Relaxed structures from a DFT study of gaseous CrBr; name: chromium monobromide

They can include metastable forms and fragments. An ion may have rearranged or come apart. Learned potentials proposed many of the starting structures.

The neutral form of CrBr (1 Br and 1 Cr atoms, sextet), relaxed in ωB97X-D3(BJ):
2
pbc="F F F"
Cr 0.734 0.917 0.118
Br -0.734 -0.917 -0.118

The cation of CrBr (1 Br and 1 Cr atoms, charge +1, quintet), relaxed in ωB97X-D3(BJ):
2
pbc="F F F"
Cr 0.728 0.858 0.079
Br -0.728 -0.858 -0.079

The anion of CrBr (1 Br and 1 Cr atoms, charge -1, septet), relaxed in ωB97X-D3(BJ):
2
pbc="F F F"
Cr 0.814 0.982 0.096
Br -0.814 -0.982 -0.096
